Relaxed structures from a DFT study of Ge on Mo's site in free-standing monolayer 2H-MoTe2

They can include metastable forms and reference structures, such as a clean host or a free molecule. Learned potentials proposed many of the starting structures, and made any amorphous part.

A slab (GeMo35Te72), relaxed in HSE06:
108
Lattice="21.0747 0 0 -10.5374 18.2512 0 0 0 20" pbc="T T F"
Te 0.071 2.326 7.989
Te 8.559 17.027 7.99
Te 17.524 2.05 8.088
Te -1.774 5.144 8.145
Te 1.8 5.192 8.13
Te 6.941 14.097 8.13
Te 5.195 17.216 8.145
Te 10.522 2.028 8.225
Te 14.019 2.028 8.188
Te 5.276 5.066 8.241
Te 8.778 5.064 8.243
Te 12.282 5.076 8.217
Te 15.791 5.097 8.188
Te -3.525 8.142 8.206
Te -0.006 8.15 8.212
Te 3.523 8.138 8.221
Te 7.03 8.109 8.231
Te 10.541 8.118 8.243
Te 14.043 8.125 8.226
Te 5.251 11.132 8.221
Te 8.788 11.149 8.241
Te -1.767 11.172 8.23
Te 1.742 11.162 8.217
Te -0.022 14.195 8.23
Te 3.476 14.182 8.212
Te 1.724 17.233 8.206
Te 3.528 1.961 8.31
Te 7.021 2.008 8.264
Te -5.271 11.165 8.252
Te 12.309 11.166 8.264
Te -7 14.219 8.272
Te -3.53 14.205 8.29
Te 10.603 14.214 8.31
Te -5.276 17.204 8.272
Te -1.767 17.233 8.252
Te -8.935 17.326 8.67
Ge 20.384 0.4 9.663
Mo 17.486 0.024 9.875
Mo 15.809 3.041 9.941
Mo 19.26 3.096 9.875
Mo 10.542 0.006 10.019
Mo 8.787 3.034 10.032
Mo 12.289 3.044 9.999
Mo 5.282 3.058 10.046
Mo 1.806 3.242 9.954
Mo -3.513 6.103 9.975
Mo 0.016 6.092 9.966
Mo 3.508 6.117 10.009
Mo 7.023 6.092 10.025
Mo 10.54 6.082 10.02
Mo 14.046 6.086 9.999
Mo -1.769 9.137 10.005
Mo 1.756 9.142 10.006
Mo 5.272 9.124 10.019
Mo 8.773 9.123 10.025
Mo 12.303 9.125 10.032
Mo 15.804 9.119 10.019
Mo 10.53 12.147 10.046
Mo -3.507 12.153 10.044
Mo -0.002 12.169 10.02
Mo 3.498 12.16 10.006
Mo 6.994 12.155 10.009
Mo 8.635 15.066 9.954
Mo -1.741 15.212 10.044
Mo 1.74 15.215 10.005
Mo 5.269 15.191 9.966
Mo 3.496 18.242 9.975
Mo -6.999 12.178 10.06
Mo -5.278 15.214 10.104
Mo -3.509 18.223 10.06
Mo -8.659 15.11 10.167
Mo -6.878 18.194 10.167
Te 0.076 2.066 11.632
Te 8.788 17.153 11.631
Te 17.586 2.014 11.699
Te -1.752 5.039 11.733
Te 5.297 17.249 11.733
Te 7.033 2.03 11.827
Te 10.556 2.032 11.808
Te 14.073 2.028 11.755
Te 3.486 2.07 11.811
Te 15.818 5.05 11.755
Te 1.753 5.146 11.82
Te 5.262 5.096 11.813
Te 8.784 5.071 11.81
Te 12.304 5.064 11.795
Te -3.508 8.095 11.793
Te -0.01 8.108 11.772
Te 3.509 8.131 11.804
Te 7.023 8.113 11.816
Te 10.537 8.108 11.81
Te 14.056 8.094 11.808
Te -5.252 11.123 11.83
Te -1.744 11.141 11.816
Te 5.25 11.148 11.803
Te 8.755 11.146 11.813
Te 12.296 11.145 11.827
Te 1.753 11.155 11.806
Te -3.478 14.176 11.839
Te 0.017 14.191 11.816
Te 3.511 14.206 11.772
Te 6.957 14.16 11.82
Te 10.488 14.196 11.811
Te -1.721 17.238 11.83
Te 1.773 17.242 11.793
Te -6.949 14.126 11.949
Te -5.171 17.205 11.949
Te -8.607 17.137 12.011

A slab (GeMo35Te72, charge -1, net moment 1 μB), relaxed in r2SCAN+rVV10:
108
Lattice="21.2375 0 0 -10.6187 18.3922 0 0 0 20" pbc="T T F"
Te 0.082 2.316 7.979
Te 8.614 17.153 7.978
Te 17.672 2.059 8.081
Te -1.78 5.173 8.126
Te 1.815 5.226 8.127
Te 6.978 14.204 8.113
Te 5.228 17.345 8.136
Te 7.083 2.024 8.244
Te 10.607 2.042 8.215
Te 14.133 2.042 8.173
Te 5.318 5.115 8.223
Te 8.85 5.108 8.22
Te 12.382 5.117 8.201
Te 15.919 5.131 8.177
Te -3.546 8.199 8.19
Te -0.003 8.213 8.194
Te 3.549 8.211 8.191
Te 7.086 8.18 8.212
Te 10.624 8.189 8.228
Te 14.154 8.191 8.21
Te 1.753 11.249 8.198
Te 5.288 11.22 8.204
Te -5.308 11.254 8.239
Te -1.779 11.257 8.212
Te 8.86 11.251 8.226
Te 12.401 11.266 8.245
Te -0.022 14.304 8.216
Te 3.494 14.29 8.193
Te -1.776 17.363 8.23
Te 1.737 17.365 8.19
Te 3.571 1.996 8.251
Te -7.053 14.335 8.253
Te -3.547 14.313 8.268
Te 10.681 14.36 8.319
Te -5.305 17.344 8.269
Te -9.008 17.487 8.672
Ge 20.533 0.379 9.667
Mo 17.618 0.008 9.873
Mo 15.934 3.058 9.935
Mo 19.432 3.115 9.868
Mo 1.836 3.232 9.935
Mo 5.322 3.077 10.02
Mo 8.856 3.068 10.019
Mo 12.392 3.07 9.99
Mo -3.53 6.144 9.966
Mo 0.01 6.142 9.952
Mo 7.088 6.146 10.009
Mo 10.624 6.132 10.008
Mo 14.157 6.136 9.989
Mo 3.537 6.191 9.991
Mo -5.304 9.187 10.008
Mo -1.778 9.209 9.994
Mo 1.776 9.215 9.993
Mo 5.306 9.196 10.004
Mo 8.841 9.205 10.013
Mo 12.401 9.205 10.02
Mo -7.054 12.274 10.048
Mo -3.525 12.251 10.034
Mo -0.003 12.26 10.01
Mo 3.52 12.254 9.996
Mo 7.041 12.252 9.999
Mo 10.616 12.254 10.039
Mo 8.662 15.191 9.952
Mo -1.752 15.329 10.035
Mo 1.752 15.331 9.997
Mo 5.293 15.3 9.959
Mo -3.513 18.367 10.047
Mo 0.005 18.389 10.011
Mo 3.515 18.384 9.968
Mo -5.302 15.312 10.091
Mo -6.95 18.385 10.125
Mo -8.697 15.259 10.166
Te 0.105 2.052 11.619
Te 8.825 17.268 11.645
Te 17.733 2.026 11.695
Te -1.755 5.072 11.732
Te 15.946 5.088 11.75
Te 5.325 17.376 11.732
Te 10.636 2.049 11.799
Te 14.184 2.043 11.755
Te 3.525 2.101 11.805
Te 7.085 2.051 11.817
Te 5.304 5.136 11.791
Te 8.853 5.116 11.805
Te 12.401 5.107 11.791
Te 1.774 5.179 11.789
Te -3.529 8.154 11.788
Te -0.004 8.17 11.765
Te 3.536 8.199 11.803
Te 7.077 8.181 11.806
Te 10.62 8.179 11.801
Te 14.166 8.162 11.802
Te -5.29 11.212 11.822
Te -1.756 11.225 11.814
Te 1.765 11.24 11.802
Te 5.286 11.232 11.797
Te 8.826 11.245 11.809
Te 12.391 11.243 11.824
Te -3.499 14.286 11.841
Te 0.016 14.298 11.812
Te 3.527 14.31 11.774
Te 6.99 14.26 11.824
Te 10.567 14.337 11.794
Te -1.736 17.37 11.832
Te 1.783 17.373 11.794
Te -6.991 14.236 11.948
Te -5.235 17.352 11.914
Te -8.667 17.277 12.022

A slab (GeMo35Te72, charge -1, net moment 1 μB), relaxed in r2SCAN+rVV10:
108
Lattice="21.2375 0 0 -10.6187 18.3922 0 0 0 20" pbc="T T F"
Te 1.782 5.207 8.145
Te -5.218 17.331 8.145
Te 3.51 2.026 8.249
Te 7.077 2.034 8.213
Te 10.617 2.044 8.204
Te 14.152 2.036 8.217
Te 17.697 2.045 8.221
Te 5.3 5.112 8.213
Te 8.845 5.106 8.212
Te 12.389 5.109 8.208
Te 15.933 5.118 8.216
Te -1.784 5.194 8.17
Te -3.543 8.201 8.194
Te -0.002 8.201 8.218
Te 3.544 8.198 8.203
Te 7.079 8.173 8.204
Te 10.619 8.174 8.208
Te 14.159 8.175 8.207
Te -5.288 11.224 8.194
Te -1.76 11.245 8.199
Te 1.764 11.246 8.196
Te 5.291 11.227 8.195
Te 8.839 11.238 8.217
Te 12.399 11.239 8.216
Te -7.013 14.25 8.17
Te -3.517 14.29 8.218
Te 0.003 14.297 8.196
Te 3.526 14.297 8.221
Te 7.025 14.256 8.169
Te 10.619 14.303 8.22
Te 5.239 17.348 8.169
Te -1.747 17.362 8.203
Te 1.75 17.361 8.196
Te -0.003 2.206 8.256
Te -8.71 17.287 8.256
Te 8.748 17.313 8.268
Ge 0.018 0.01 10.004
Mo 10.623 0 10.001
Mo 5.314 3.068 10
Mo 8.85 3.056 10.001
Mo 12.378 3.065 10.001
Mo 15.923 3.069 10.001
Mo -1.84 3.229 10
Mo 1.799 3.277 9.999
Mo 0.011 6.148 10
Mo 7.072 6.136 10
Mo 10.619 6.131 10.001
Mo 14.156 6.137 10.001
Mo -3.53 6.186 10.001
Mo 3.524 6.167 10
Mo -5.303 9.2 10.001
Mo -1.782 9.218 10.001
Mo 1.777 9.221 10
Mo 5.311 9.2 10
Mo 8.844 9.187 10
Mo 12.393 9.191 10.001
Mo -7.026 12.242 10
Mo -3.527 12.24 10.001
Mo 3.528 12.241 10
Mo 7.031 12.246 10
Mo 0.004 12.264 10.001
Mo 10.619 12.256 10
Mo -8.743 15.184 10
Mo 8.751 15.203 10
Mo -5.288 15.328 10
Mo -1.744 15.32 10.001
Mo 1.747 15.327 10.001
Mo 5.305 15.324 10
Mo -6.881 18.311 9.999
Mo -3.516 18.36 10
Mo 3.502 18.358 10.001
Mo 6.923 18.369 10
Te 3.509 2.026 11.749
Te -0.003 2.206 11.745
Te -8.71 17.286 11.745
Te 8.747 17.312 11.735
Te 7.077 2.034 11.788
Te 10.617 2.044 11.797
Te 14.152 2.036 11.784
Te 17.697 2.045 11.78
Te 5.3 5.112 11.788
Te 8.845 5.107 11.789
Te 12.389 5.109 11.793
Te 15.933 5.118 11.785
Te -1.784 5.194 11.831
Te -3.543 8.201 11.807
Te -0.002 8.201 11.783
Te 3.544 8.198 11.798
Te 7.079 8.173 11.797
Te 10.619 8.175 11.793
Te 14.159 8.175 11.795
Te -5.288 11.224 11.807
Te -1.76 11.245 11.802
Te 1.764 11.246 11.805
Te 5.291 11.227 11.806
Te 8.839 11.238 11.783
Te 12.399 11.239 11.784
Te -7.013 14.25 11.83
Te -3.518 14.29 11.783
Te 0.003 14.297 11.805
Te 3.526 14.297 11.78
Te 7.025 14.256 11.831
Te 10.619 14.304 11.78
Te 5.239 17.348 11.832
Te -1.748 17.362 11.798
Te 1.75 17.361 11.806
Te 1.782 5.206 11.855
Te -5.219 17.332 11.855

A slab (GeMo35Te72, charge -1, net moment 3 μB), relaxed in r2SCAN+rVV10:
108
Lattice="21.2375 0 0 -10.6187 18.3922 0 0 0 20" pbc="T T F"
Te 0.078 2.338 7.984
Te 8.634 17.158 7.984
Te 17.675 2.058 8.092
Te -1.783 5.188 8.135
Te 1.808 5.26 8.1
Te 6.969 14.199 8.101
Te 5.235 17.345 8.135
Te 10.6 2.045 8.22
Te 14.131 2.045 8.18
Te 5.308 5.1 8.236
Te 8.839 5.103 8.24
Te 12.375 5.118 8.208
Te 15.915 5.134 8.18
Te -3.551 8.205 8.195
Te -0.009 8.225 8.199
Te 3.549 8.206 8.212
Te 7.082 8.174 8.221
Te 10.62 8.188 8.24
Te 14.15 8.192 8.22
Te 5.288 11.218 8.212
Te 8.858 11.248 8.236
Te -1.777 11.26 8.221
Te 1.754 11.251 8.203
Te -0.02 14.304 8.221
Te 3.493 14.29 8.199
Te 1.739 17.367 8.195
Te 3.53 1.96 8.341
Te 7.065 2.02 8.258
Te -5.31 11.254 8.254
Te 12.403 11.267 8.258
Te -7.034 14.328 8.269
Te -3.539 14.307 8.278
Te 10.687 14.358 8.341
Te -5.305 17.323 8.269
Te -1.781 17.367 8.255
Te -9.007 17.464 8.689
Ge 20.539 0.405 9.683
Mo 17.625 -0.001 9.876
Mo -1.804 3.131 9.875
Mo 15.933 3.064 9.938
Mo 1.792 3.329 9.949
Mo 8.634 15.178 9.949
Mo 10.632 0.006 10.019
Mo 5.328 3.082 10.05
Mo 8.847 3.054 10.032
Mo 12.384 3.071 9.996
Mo 7.069 6.145 10.024
Mo 10.62 6.132 10.019
Mo 14.153 6.134 9.996
Mo -3.538 6.151 9.97
Mo 0.016 6.159 9.961
Mo 3.524 6.17 10.005
Mo -1.783 9.213 10.001
Mo 1.768 9.221 10.002
Mo 5.312 9.196 10.015
Mo 8.833 9.2 10.024
Mo 12.399 9.206 10.032
Mo 15.931 9.185 10.018
Mo -3.52 12.248 10.046
Mo 10.615 12.24 10.05
Mo 0.003 12.262 10.017
Mo 3.519 12.253 10.002
Mo 7.039 12.258 10.005
Mo -1.747 15.319 10.047
Mo 1.75 15.333 10.002
Mo 5.295 15.302 9.961
Mo 3.524 18.383 9.971
Mo -7.054 12.271 10.068
Mo -5.272 15.307 10.114
Mo -3.533 18.368 10.068
Mo -8.667 15.243 10.185
Mo -6.914 18.279 10.185
Te 0.089 2.092 11.644
Te 8.853 17.272 11.644
Te 17.733 2.025 11.694
Te -1.762 5.088 11.736
Te 5.333 17.377 11.737
Te 7.08 2.047 11.841
Te 10.636 2.05 11.812
Te 14.185 2.044 11.756
Te 3.485 2.08 11.789
Te 5.293 5.135 11.817
Te 8.845 5.113 11.811
Te 12.398 5.105 11.8
Te 15.943 5.088 11.756
Te 1.76 5.214 11.84
Te -3.532 8.156 11.798
Te -0.011 8.183 11.776
Te 3.534 8.199 11.804
Te 7.073 8.179 11.823
Te 10.615 8.178 11.811
Te 14.163 8.159 11.811
Te -5.286 11.205 11.834
Te -1.75 11.225 11.823
Te 1.768 11.243 11.811
Te 5.287 11.235 11.805
Te 8.819 11.243 11.817
Te 12.387 11.24 11.841
Te 0.024 14.297 11.823
Te 3.529 14.313 11.776
Te 6.984 14.264 11.84
Te 10.561 14.337 11.79
Te -1.726 17.371 11.834
Te 1.791 17.375 11.798
Te -3.479 14.272 11.863
Te -6.969 14.224 11.975
Te -8.679 17.274 12.016
Te -5.182 17.318 11.975

A slab (GeMo35Te72, charge -1, net moment 1 μB), relaxed in HSE06:
108
Lattice="21.0747 0 0 -10.5374 18.2512 0 0 0 20" pbc="T T F"
Te 0.069 2.305 8.001
Te 8.544 17.02 7.996
Te 17.53 2.043 8.101
Te -1.773 5.14 8.141
Te 1.797 5.195 8.13
Te 6.913 14.087 8.111
Te 10.523 2.024 8.237
Te 14.019 2.024 8.193
Te 5.273 5.069 8.245
Te 8.777 5.064 8.242
Te 12.282 5.076 8.22
Te 15.792 5.091 8.198
Te -3.523 8.137 8.207
Te -0.007 8.149 8.214
Te 3.52 8.144 8.211
Te 7.029 8.112 8.229
Te 10.54 8.123 8.25
Te 14.043 8.126 8.227
Te 5.244 11.129 8.224
Te -1.764 11.169 8.23
Te 1.739 11.161 8.214
Te 8.787 11.161 8.241
Te -0.021 14.191 8.236
Te 3.465 14.179 8.212
Te 1.723 17.23 8.209
Te 5.189 17.212 8.157
Te 3.539 1.969 8.291
Te 7.025 2.003 8.265
Te -5.267 11.164 8.262
Te 12.307 11.176 8.262
Te -6.984 14.213 8.262
Te -3.514 14.197 8.286
Te 10.603 14.249 8.349
Te -5.259 17.199 8.289
Te -1.76 17.227 8.254
Te -8.934 17.337 8.675
Ge 20.392 0.368 9.676
Mo 17.484 0.011 9.885
Mo 15.807 3.032 9.947
Mo 19.265 3.104 9.879
Mo 1.81 3.239 9.945
Mo 8.785 3.038 10.034
Mo 12.294 3.045 10.003
Mo 5.286 3.052 10.039
Mo -3.505 6.1 9.976
Mo 0.007 6.092 9.963
Mo 3.5 6.138 10.003
Mo 7.028 6.098 10.022
Mo 10.539 6.081 10.021
Mo 14.042 6.088 10.001
Mo -1.77 9.138 10.005
Mo 1.761 9.145 10.004
Mo 5.266 9.119 10.016
Mo 8.765 9.133 10.024
Mo 12.308 9.134 10.032
Mo 15.808 9.109 10.02
Mo 10.533 12.143 10.047
Mo -3.493 12.154 10.047
Mo -0.001 12.16 10.022
Mo 3.488 12.158 10.006
Mo 6.985 12.16 10.008
Mo 8.563 15.059 9.956
Mo -1.737 15.206 10.049
Mo 1.739 15.213 10.009
Mo 5.254 15.177 9.969
Mo 0.008 18.246 10.025
Mo 3.487 18.241 9.981
Mo -7.002 12.178 10.062
Mo -5.25 15.18 10.106
Mo -3.484 18.222 10.064
Mo -8.599 15.129 10.173
Mo -6.887 18.212 10.151
Te 0.085 2.047 11.617
Te 8.769 17.13 11.645
Te 17.592 2.011 11.7
Te -1.748 5.039 11.739
Te 5.287 17.24 11.734
Te 7.03 2.031 11.827
Te 10.553 2.031 11.805
Te 14.073 2.025 11.761
Te 3.489 2.081 11.803
Te 15.82 5.048 11.751
Te 1.752 5.146 11.808
Te 5.257 5.096 11.798
Te 8.781 5.074 11.81
Te 12.302 5.066 11.797
Te -3.505 8.091 11.795
Te -0.007 8.106 11.766
Te 3.506 8.133 11.806
Te 7.02 8.115 11.814
Te 10.535 8.115 11.802
Te 14.055 8.096 11.809
Te -5.249 11.12 11.823
Te -1.74 11.135 11.82
Te 5.245 11.143 11.798
Te 1.752 11.15 11.808
Te 8.754 11.157 11.811
Te 12.294 11.153 11.83
Te 6.93 14.147 11.84
Te 0.019 14.184 11.817
Te 3.5 14.198 11.777
Te 10.485 14.226 11.778
Te -1.717 17.233 11.838
Te 1.771 17.237 11.801
Te -3.464 14.168 11.851
Te -5.175 17.204 11.929
Te -6.926 14.116 11.965
Te -8.612 17.14 12.004

A slab (GeMo35Te72, charge -1, net moment 1 μB), relaxed in HSE06:
108
Lattice="21.0747 0 0 -10.5374 18.2512 0 0 0 20" pbc="T T F"
Te 1.769 5.173 8.146
Te -5.173 17.197 8.146
Te 7.026 2.018 8.218
Te 10.537 2.029 8.207
Te 14.043 2.018 8.223
Te 17.563 2.029 8.236
Te 5.261 5.076 8.218
Te 8.778 5.067 8.22
Te 12.296 5.069 8.215
Te 15.813 5.08 8.222
Te -1.769 5.163 8.17
Te -3.516 8.14 8.201
Te -0.001 8.141 8.223
Te 3.517 8.136 8.21
Te 7.026 8.11 8.208
Te 10.538 8.113 8.215
Te 14.051 8.112 8.211
Te -5.247 11.137 8.201
Te 5.249 11.139 8.202
Te -1.746 11.16 8.204
Te 1.75 11.16 8.2
Te 8.769 11.152 8.223
Te 12.306 11.153 8.222
Te -6.951 14.138 8.17
Te 6.96 14.142 8.164
Te -3.488 14.18 8.223
Te 0.002 14.187 8.2
Te 3.495 14.185 8.227
Te 10.539 14.193 8.234
Te -1.733 17.229 8.21
Te 1.734 17.228 8.202
Te 5.189 17.208 8.163
Te 3.487 2.013 8.265
Te 0 2.194 8.267
Te -8.638 17.155 8.266
Te 8.67 17.173 8.273
Ge 0.006 0.005 10
Mo 10.542 0.003 9.999
Mo 8.785 3.03 9.999
Mo 12.283 3.039 9.999
Mo 15.795 3.049 9.999
Mo 5.284 3.051 10
Mo -1.817 3.226 10
Mo 1.787 3.27 10.001
Mo -3.5 6.14 9.999
Mo 0.013 6.108 10
Mo 3.496 6.12 10
Mo 7.017 6.092 9.999
Mo 10.539 6.084 9.999
Mo 14.05 6.091 9.999
Mo -5.264 9.128 9.999
Mo -1.767 9.149 9.999
Mo 5.274 9.128 9.999
Mo 8.774 9.117 9.999
Mo 12.3 9.121 9.999
Mo 1.763 9.153 9.999
Mo -6.971 12.15 9.999
Mo -3.498 12.147 9.999
Mo 3.498 12.145 9.999
Mo 0.004 12.17 9.999
Mo 6.975 12.154 9.998
Mo 10.538 12.154 9.999
Mo -8.655 15.066 10
Mo 8.658 15.074 9.998
Mo -5.242 15.209 10
Mo -1.73 15.201 9.999
Mo 1.73 15.208 9.999
Mo 5.26 15.204 9.998
Mo -6.813 18.163 10.001
Mo -3.49 18.219 10
Mo 3.476 18.214 9.998
Mo 6.845 18.209 9.998
Te 3.487 2.013 11.736
Te 0 2.196 11.735
Te -8.637 17.154 11.735
Te 8.671 17.173 11.721
Te 7.027 2.018 11.781
Te 10.537 2.029 11.791
Te 14.043 2.017 11.775
Te 17.563 2.028 11.762
Te 5.261 5.076 11.782
Te 8.778 5.068 11.779
Te 12.296 5.069 11.784
Te 15.813 5.08 11.777
Te -1.769 5.164 11.83
Te -3.516 8.14 11.797
Te -0.001 8.142 11.775
Te 3.517 8.137 11.788
Te 7.026 8.111 11.791
Te 10.538 8.113 11.784
Te 14.051 8.112 11.787
Te -5.247 11.137 11.797
Te 5.25 11.139 11.796
Te -1.746 11.16 11.794
Te 1.75 11.16 11.797
Te 8.769 11.152 11.775
Te 12.306 11.153 11.777
Te -6.952 14.138 11.829
Te 6.961 14.142 11.832
Te -3.488 14.18 11.775
Te 0.002 14.187 11.797
Te 3.495 14.185 11.77
Te 10.537 14.194 11.763
Te -1.732 17.229 11.788
Te 1.734 17.228 11.795
Te 5.19 17.207 11.833
Te 1.769 5.175 11.854
Te -5.172 17.196 11.855

A slab (GeMo35Te72, charge -1, net moment 3 μB), relaxed in HSE06:
108
Lattice="21.0747 0 0 -10.5374 18.2512 0 0 0 20" pbc="T T F"
Te 0.071 2.326 7.992
Te 8.558 17.027 7.992
Te 17.534 2.044 8.099
Te -1.773 5.149 8.143
Te 1.793 5.226 8.094
Te 6.908 14.086 8.094
Te 5.191 17.212 8.143
Te 10.52 2.028 8.229
Te 14.02 2.028 8.191
Te 5.266 5.061 8.243
Te 8.77 5.062 8.249
Te 12.279 5.078 8.216
Te 15.791 5.096 8.191
Te -3.524 8.141 8.203
Te 3.522 8.143 8.22
Te 7.027 8.11 8.225
Te 10.539 8.125 8.25
Te 14.042 8.127 8.229
Te -0.01 8.161 8.209
Te 5.247 11.129 8.22
Te -1.762 11.171 8.229
Te 1.741 11.162 8.209
Te 8.788 11.161 8.243
Te -0.018 14.192 8.23
Te 3.465 14.18 8.209
Te 1.725 17.233 8.203
Te 7.013 2.002 8.264
Te -5.266 11.163 8.264
Te 12.31 11.177 8.264
Te -6.971 14.21 8.272
Te -3.506 14.192 8.284
Te -5.254 17.183 8.273
Te -1.763 17.231 8.264
Te 3.503 1.939 8.354
Te 10.61 14.248 8.354
Te -8.923 17.319 8.679
Ge 20.412 0.383 9.673
Mo 17.481 0.006 9.876
Mo 15.81 3.04 9.941
Mo 19.273 3.109 9.876
Mo 1.781 3.324 9.944
Mo 8.549 15.046 9.944
Mo 10.554 0.005 10.021
Mo 8.78 3.027 10.033
Mo 12.287 3.048 9.999
Mo 5.293 3.059 10.048
Mo -3.51 6.106 9.973
Mo 0.016 6.108 9.96
Mo 3.492 6.121 10.004
Mo 7.013 6.1 10.024
Mo 10.539 6.083 10.02
Mo 14.041 6.086 9.999
Mo -1.772 9.14 10.003
Mo 5.273 9.123 10.015
Mo 8.761 9.128 10.024
Mo 12.307 9.135 10.033
Mo 15.81 9.109 10.02
Mo 1.755 9.15 10.002
Mo 10.535 12.138 10.048
Mo -3.49 12.152 10.048
Mo 0.005 12.164 10.019
Mo 3.49 12.157 10.002
Mo 6.983 12.167 10.004
Mo -1.732 15.198 10.048
Mo 1.736 15.216 10.003
Mo 5.256 15.183 9.96
Mo 3.495 18.238 9.973
Mo -6.997 12.171 10.068
Mo -5.221 15.182 10.115
Mo -3.502 18.226 10.068
Mo -8.586 15.118 10.184
Mo -6.848 18.128 10.185
Te 0.088 2.069 11.623
Te 8.79 17.141 11.623
Te 17.594 2.009 11.69
Te -1.748 5.047 11.73
Te 5.292 17.242 11.73
Te 7.027 2.029 11.835
Te 10.554 2.033 11.807
Te 14.075 2.026 11.751
Te 3.457 2.064 11.773
Te 15.82 5.049 11.751
Te 5.25 5.095 11.808
Te 8.776 5.072 11.803
Te 12.301 5.066 11.796
Te 1.744 5.175 11.842
Te -3.505 8.092 11.795
Te -0.011 8.117 11.768
Te 3.507 8.134 11.796
Te 7.018 8.115 11.818
Te 10.532 8.116 11.803
Te 14.054 8.095 11.807
Te -5.244 11.115 11.827
Te -1.734 11.136 11.818
Te 5.247 11.147 11.796
Te 1.756 11.154 11.807
Te 8.75 11.157 11.808
Te 12.293 11.152 11.835
Te 0.026 14.185 11.818
Te 3.503 14.202 11.768
Te 6.928 14.154 11.841
Te 10.478 14.226 11.772
Te -1.71 17.235 11.827
Te 1.777 17.24 11.795
Te -3.446 14.157 11.859
Te -6.908 14.106 11.971
Te -8.604 17.135 12.008
Te -5.133 17.18 11.971

A slab (GeMo35Te72, charge -1, net moment 1 μB), relaxed in HSE06:
108
Lattice="21.0747 0 0 -10.5374 18.2512 0 0 0 20" pbc="T T F"
Te 0.074 2.322 8.033
Te 8.563 17.026 8.033
Te 17.544 2.038 8.146
Te 14.028 2.024 8.218
Te -1.769 5.146 8.172
Te 12.288 5.073 8.244
Te 15.799 5.091 8.218
Te 1.799 5.202 8.164
Te -3.519 8.14 8.235
Te 3.522 8.145 8.241
Te -0.004 8.152 8.24
Te 5.245 11.128 8.241
Te 1.742 11.162 8.243
Te 6.932 14.092 8.164
Te 3.475 14.179 8.24
Te 1.729 17.229 8.235
Te 5.196 17.211 8.172
Te 3.535 1.967 8.325
Te 7.025 2.004 8.291
Te 10.527 2.024 8.253
Te 5.273 5.067 8.268
Te 8.779 5.062 8.266
Te 7.029 8.11 8.257
Te 10.543 8.117 8.266
Te 14.048 8.123 8.253
Te -5.264 11.163 8.278
Te -1.762 11.17 8.255
Te 8.786 11.151 8.268
Te 12.314 11.166 8.291
Te -6.996 14.214 8.302
Te -3.518 14.199 8.311
Te -0.018 14.192 8.255
Te 10.601 14.206 8.324
Te -5.27 17.203 8.302
Te -1.762 17.228 8.278
Te -8.979 17.352 8.723
Ge 20.358 0.414 9.739
Mo -1.793 3.121 9.92
Mo 6.938 18.243 9.92
Mo 10.546 0 10.045
Mo 12.294 3.04 10.025
Mo 15.81 3.04 9.974
Mo 1.814 3.249 9.979
Mo -3.507 6.102 10.004
Mo 0.007 6.103 9.996
Mo 3.509 6.138 10.033
Mo 7.026 6.092 10.047
Mo 10.542 6.081 10.043
Mo 14.052 6.084 10.025
Mo -5.264 9.118 10.045
Mo -1.765 9.14 10.032
Mo 1.76 9.144 10.032
Mo 5.267 9.127 10.042
Mo 8.775 9.121 10.047
Mo 6.977 12.143 10.033
Mo 0 12.168 10.046
Mo 3.498 12.155 10.032
Mo 8.631 15.056 9.979
Mo 1.739 15.209 10.032
Mo 5.256 15.194 9.995
Mo 3.499 18.237 10.004
Mo 8.791 3.034 10.055
Mo 5.287 3.055 10.067
Mo 12.306 9.121 10.055
Mo 10.535 12.146 10.066
Mo -6.988 12.167 10.086
Mo -3.498 12.151 10.07
Mo -5.252 15.2 10.124
Mo -1.734 15.205 10.07
Mo -3.494 18.219 10.086
Mo -8.667 15.116 10.184
Mo -6.888 18.199 10.184
Te 17.592 2.011 11.724
Te 0.079 2.094 11.685
Te 8.763 17.136 11.685
Te 7.035 2.029 11.847
Te 10.557 2.03 11.831
Te 14.076 2.024 11.783
Te 3.493 2.081 11.83
Te 15.823 5.05 11.783
Te -1.751 5.056 11.775
Te 5.262 5.095 11.83
Te 8.785 5.071 11.831
Te 12.306 5.063 11.817
Te 1.757 5.157 11.84
Te -3.504 8.097 11.819
Te -0.006 8.114 11.8
Te 3.51 8.137 11.833
Te 7.023 8.113 11.835
Te 10.538 8.108 11.831
Te 14.058 8.094 11.83
Te -1.74 11.141 11.843
Te 5.245 11.143 11.832
Te 8.755 11.147 11.83
Te 12.298 11.144 11.847
Te 1.754 11.155 11.831
Te 0.02 14.187 11.844
Te 3.507 14.199 11.8
Te 6.95 14.152 11.84
Te 10.482 14.186 11.83
Te 1.774 17.238 11.819
Te 5.284 17.24 11.775
Te -5.244 11.12 11.856
Te -3.469 14.17 11.868
Te -1.715 17.233 11.856
Te -6.942 14.122 11.963
Te -8.638 17.154 11.967
Te -5.163 17.202 11.963
